Relaxed structures: Fm-3m MgO(100) on Cmc21 Cs2Se3(010)

8 cells of MgO(100) on 1 of Cs2Se3(010), with [010] along [100]; the film is strained by −2.4% and −5.0% in the plane and +2.4% along its normal. The learned potential PET-MAD placed the film on the substrate, for up to three pairs of terminations. DFT then relaxed up to 6 Å on each side of the interface, with the rest of the substrate held and the rest of the film rigid, and the same atoms of each slab alone.

The interface (16 Cs, 72 Mg, 72 O and 24 Se atoms), relaxed in r2SCAN+rVV10:
184
Lattice="7.9551 0 0 0 8.1684 0 0 0 56" pbc="T T F"
Cs 7.951 8.022 7.573
Cs 3.972 2.495 7.653
Se 2.09 5.371 8.503
Se 5.864 5.358 8.511
Se 3.981 6.748 8.947
Se 7.949 2.671 9.849
Se 1.896 1.301 10.342
Se 6.048 1.302 10.337
Cs 0.003 6.379 11.254
Cs 3.975 4.153 11.458
Cs 3.978 0.026 13.178
Cs 0 2.303 13.424
Se 1.877 5.374 14.235
Se 6.078 5.374 14.235
Se 0 6.747 14.76
Se 3.978 2.663 15.625
Se 2.101 1.29 16.15
Se 5.854 1.29 16.15
Cs 3.978 6.387 16.961
Cs 0 4.11 17.206
Cs 0 0.026 18.922
Cs 3.978 2.303 19.167
Se 2.101 5.374 19.978
Se 5.854 5.374 19.978
Se 3.978 6.747 20.503
Se 0 2.663 21.368
Se 1.877 1.29 21.893
Se 6.078 1.29 21.893
Cs 0 6.387 22.704
Cs 3.978 4.11 22.949
Cs 3.977 0.135 24.896
Cs 0.006 2.106 24.952
Se 1.876 5.332 25.597
Se 6.08 5.318 25.58
Se 7.948 6.654 26.221
Se 3.927 2.279 27.818
Se 2.002 0.886 28.009
Se 5.89 0.94 28.017
Cs 0.007 3.871 28.337
Cs 4.007 6.088 28.332
Mg 1.918 0.733 31.062
Mg 5.896 0.734 31.066
Mg 3.906 2.767 31.218
O 3.906 4.828 31.241
O 7.884 4.809 31.241
O 1.923 6.84 31.241
O 5.888 6.839 31.233
O 3.907 0.727 31.274
O 7.885 0.725 31.281
O 1.906 2.792 31.251
O 5.905 2.792 31.261
Mg 7.883 6.867 31.318
Mg 7.882 2.742 31.401
Mg 1.921 4.815 31.377
Mg 5.892 4.813 31.377
Mg 3.904 6.882 31.412
Mg 3.906 0.748 33.407
Mg 7.884 0.722 33.42
Mg 1.928 2.747 33.438
Mg 5.884 2.747 33.438
O 3.905 2.781 33.44
O 1.917 4.816 33.45
O 7.883 6.846 33.44
O 1.917 0.728 33.466
O 5.895 0.727 33.465
O 7.884 2.777 33.456
Mg 3.906 4.802 33.473
O 5.895 4.817 33.45
Mg 7.883 4.816 33.48
Mg 1.913 6.881 33.454
O 3.906 6.85 33.456
Mg 5.899 6.88 33.455
Mg 1.918 0.73 35.596
O 3.906 0.729 35.607
Mg 5.894 0.73 35.596
O 7.883 0.727 35.605
O 1.917 2.775 35.602
Mg 3.906 2.764 35.604
O 5.895 2.775 35.601
Mg 7.883 2.764 35.603
Mg 1.918 4.811 35.608
O 3.906 4.814 35.601
Mg 5.894 4.811 35.609
O 7.883 4.814 35.6
O 1.916 6.851 35.601
Mg 3.906 6.862 35.605
O 5.895 6.851 35.602
Mg 7.883 6.861 35.61
O 1.917 0.728 37.753
Mg 3.906 0.728 37.753
O 5.894 0.728 37.753
Mg 7.883 0.728 37.753
Mg 1.917 2.77 37.753
O 3.906 2.77 37.753
Mg 5.894 2.77 37.753
O 7.883 2.77 37.753
O 1.917 4.812 37.753
Mg 3.906 4.812 37.753
O 5.894 4.812 37.753
Mg 7.883 4.812 37.753
Mg 1.917 6.854 37.753
O 3.906 6.854 37.753
Mg 5.894 6.854 37.753
O 7.883 6.854 37.753
Mg 1.917 0.728 39.895
O 3.906 0.728 39.895
Mg 5.894 0.728 39.895
O 7.883 0.728 39.895
O 1.917 2.77 39.895
Mg 3.906 2.77 39.895
O 5.894 2.77 39.895
Mg 7.883 2.77 39.895
Mg 1.917 4.812 39.895
O 3.906 4.812 39.895
Mg 5.894 4.812 39.895
O 7.883 4.812 39.895
O 1.917 6.854 39.895
Mg 3.906 6.854 39.895
O 5.894 6.854 39.895
Mg 7.883 6.854 39.895
O 1.917 0.728 42.038
Mg 3.906 0.728 42.038
O 5.894 0.728 42.038
Mg 7.883 0.728 42.038
Mg 1.917 2.77 42.038
O 3.906 2.77 42.038
Mg 5.894 2.77 42.038
O 7.883 2.77 42.038
O 1.917 4.812 42.038
Mg 3.906 4.812 42.038
O 5.894 4.812 42.038
Mg 7.883 4.812 42.038
Mg 1.917 6.854 42.038
O 3.906 6.854 42.038
Mg 5.894 6.854 42.038
O 7.883 6.854 42.038
Mg 1.916 0.726 44.184
O 3.905 0.727 44.163
Mg 5.894 0.726 44.184
O 7.882 0.727 44.163
O 1.916 2.769 44.163
Mg 3.905 2.768 44.184
O 5.893 2.769 44.163
Mg 7.882 2.768 44.184
Mg 1.916 4.811 44.184
O 3.905 4.811 44.163
Mg 5.894 4.811 44.184
O 7.882 4.811 44.163
O 1.916 6.853 44.163
Mg 3.905 6.853 44.184
O 5.893 6.853 44.163
Mg 7.882 6.853 44.184
O 1.915 0.725 46.301
Mg 3.904 0.725 46.321
O 5.893 0.725 46.301
Mg 7.882 0.725 46.321
Mg 1.915 2.768 46.321
O 3.904 2.768 46.301
Mg 5.893 2.768 46.321
O 7.881 2.768 46.301
O 1.915 4.81 46.301
Mg 3.904 4.81 46.321
O 5.893 4.81 46.301
Mg 7.882 4.81 46.321
Mg 1.915 6.852 46.321
O 3.904 6.852 46.301
Mg 5.893 6.852 46.321
O 7.881 6.852 46.301
Mg 1.915 0.724 48.456
O 3.904 0.724 48.465
Mg 5.893 0.724 48.456
O 7.882 0.724 48.465
O 1.915 2.767 48.465
Mg 3.904 2.766 48.456
O 5.893 2.767 48.465
Mg 7.882 2.766 48.456
Mg 1.915 4.808 48.456
O 3.904 4.809 48.465
Mg 5.893 4.808 48.456
O 7.882 4.809 48.465
O 1.915 6.851 48.465
Mg 3.904 6.851 48.456
O 5.893 6.851 48.465
Mg 7.882 6.851 48.456

The strained slab of Fm-3m MgO(100) alone (72 Mg and 72 O atoms), relaxed in r2SCAN+rVV10:
144
Lattice="7.9551 0 0 0 8.1684 0 0 0 30.24" pbc="T T F"
Mg 1.916 0.72 6.539
O 3.905 0.72 6.502
Mg 5.894 0.72 6.539
O 7.882 0.72 6.502
O 1.916 2.763 6.502
Mg 3.905 2.763 6.539
O 5.894 2.763 6.502
Mg 7.882 2.763 6.539
Mg 1.916 4.805 6.539
O 3.905 4.805 6.502
Mg 5.894 4.805 6.539
O 7.882 4.805 6.502
O 1.916 6.847 6.502
Mg 3.905 6.847 6.539
O 5.894 6.847 6.502
Mg 7.882 6.847 6.539
O 1.916 0.721 8.678
Mg 3.905 0.721 8.672
O 5.894 0.721 8.678
Mg 7.883 0.721 8.672
Mg 1.916 2.763 8.672
O 3.905 2.763 8.678
Mg 5.894 2.763 8.672
O 7.882 2.763 8.678
O 1.916 4.805 8.678
Mg 3.905 4.805 8.672
O 5.894 4.805 8.678
Mg 7.883 4.805 8.672
Mg 1.916 6.847 8.672
O 3.905 6.847 8.678
Mg 5.894 6.847 8.672
O 7.882 6.847 8.678
Mg 1.916 0.721 10.827
O 3.905 0.721 10.827
Mg 5.894 0.721 10.827
O 7.883 0.721 10.827
O 1.916 2.763 10.827
Mg 3.905 2.763 10.827
O 5.894 2.763 10.827
Mg 7.883 2.763 10.827
Mg 1.916 4.805 10.827
O 3.905 4.805 10.827
Mg 5.894 4.805 10.827
O 7.883 4.805 10.827
O 1.916 6.847 10.827
Mg 3.905 6.847 10.827
O 5.894 6.847 10.827
Mg 7.883 6.847 10.827
O 1.916 0.721 12.978
Mg 3.905 0.721 12.978
O 5.894 0.721 12.978
Mg 7.883 0.721 12.978
Mg 1.916 2.763 12.978
O 3.905 2.763 12.978
Mg 5.894 2.763 12.978
O 7.883 2.763 12.978
O 1.916 4.805 12.978
Mg 3.905 4.805 12.978
O 5.894 4.805 12.978
Mg 7.883 4.805 12.978
Mg 1.916 6.847 12.978
O 3.905 6.847 12.978
Mg 5.894 6.847 12.978
O 7.883 6.847 12.978
Mg 1.916 0.721 15.12
O 3.905 0.721 15.12
Mg 5.894 0.721 15.12
O 7.883 0.721 15.12
O 1.916 2.763 15.12
Mg 3.905 2.763 15.12
O 5.894 2.763 15.12
Mg 7.883 2.763 15.12
Mg 1.916 4.805 15.12
O 3.905 4.805 15.12
Mg 5.894 4.805 15.12
O 7.883 4.805 15.12
O 1.916 6.847 15.12
Mg 3.905 6.847 15.12
O 5.894 6.847 15.12
Mg 7.883 6.847 15.12
O 1.916 0.721 17.262
Mg 3.905 0.721 17.262
O 5.894 0.721 17.262
Mg 7.883 0.721 17.262
Mg 1.916 2.763 17.262
O 3.905 2.763 17.262
Mg 5.894 2.763 17.262
O 7.883 2.763 17.262
O 1.916 4.805 17.262
Mg 3.905 4.805 17.262
O 5.894 4.805 17.262
Mg 7.883 4.805 17.262
Mg 1.916 6.847 17.262
O 3.905 6.847 17.262
Mg 5.894 6.847 17.262
O 7.883 6.847 17.262
Mg 1.916 0.719 19.408
O 3.904 0.72 19.387
Mg 5.893 0.719 19.408
O 7.882 0.72 19.387
O 1.915 2.762 19.387
Mg 3.904 2.761 19.408
O 5.893 2.762 19.387
Mg 7.882 2.761 19.408
Mg 1.916 4.804 19.408
O 3.904 4.804 19.387
Mg 5.893 4.804 19.408
O 7.882 4.804 19.387
O 1.915 6.846 19.387
Mg 3.904 6.846 19.408
O 5.893 6.846 19.387
Mg 7.882 6.846 19.408
O 1.915 0.719 21.526
Mg 3.904 0.719 21.545
O 5.892 0.719 21.526
Mg 7.881 0.719 21.545
Mg 1.915 2.761 21.545
O 3.903 2.761 21.526
Mg 5.892 2.761 21.545
O 7.881 2.761 21.526
O 1.915 4.803 21.526
Mg 3.904 4.803 21.545
O 5.892 4.803 21.526
Mg 7.881 4.803 21.545
Mg 1.915 6.845 21.545
O 3.903 6.845 21.526
Mg 5.892 6.845 21.545
O 7.881 6.845 21.526
Mg 1.915 0.717 23.681
O 3.904 0.718 23.69
Mg 5.892 0.717 23.681
O 7.881 0.718 23.69
O 1.915 2.76 23.69
Mg 3.904 2.759 23.681
O 5.893 2.76 23.69
Mg 7.881 2.759 23.681
Mg 1.915 4.801 23.681
O 3.904 4.802 23.69
Mg 5.892 4.801 23.681
O 7.881 4.802 23.69
O 1.915 6.844 23.69
Mg 3.904 6.844 23.681
O 5.893 6.844 23.69
Mg 7.881 6.844 23.681
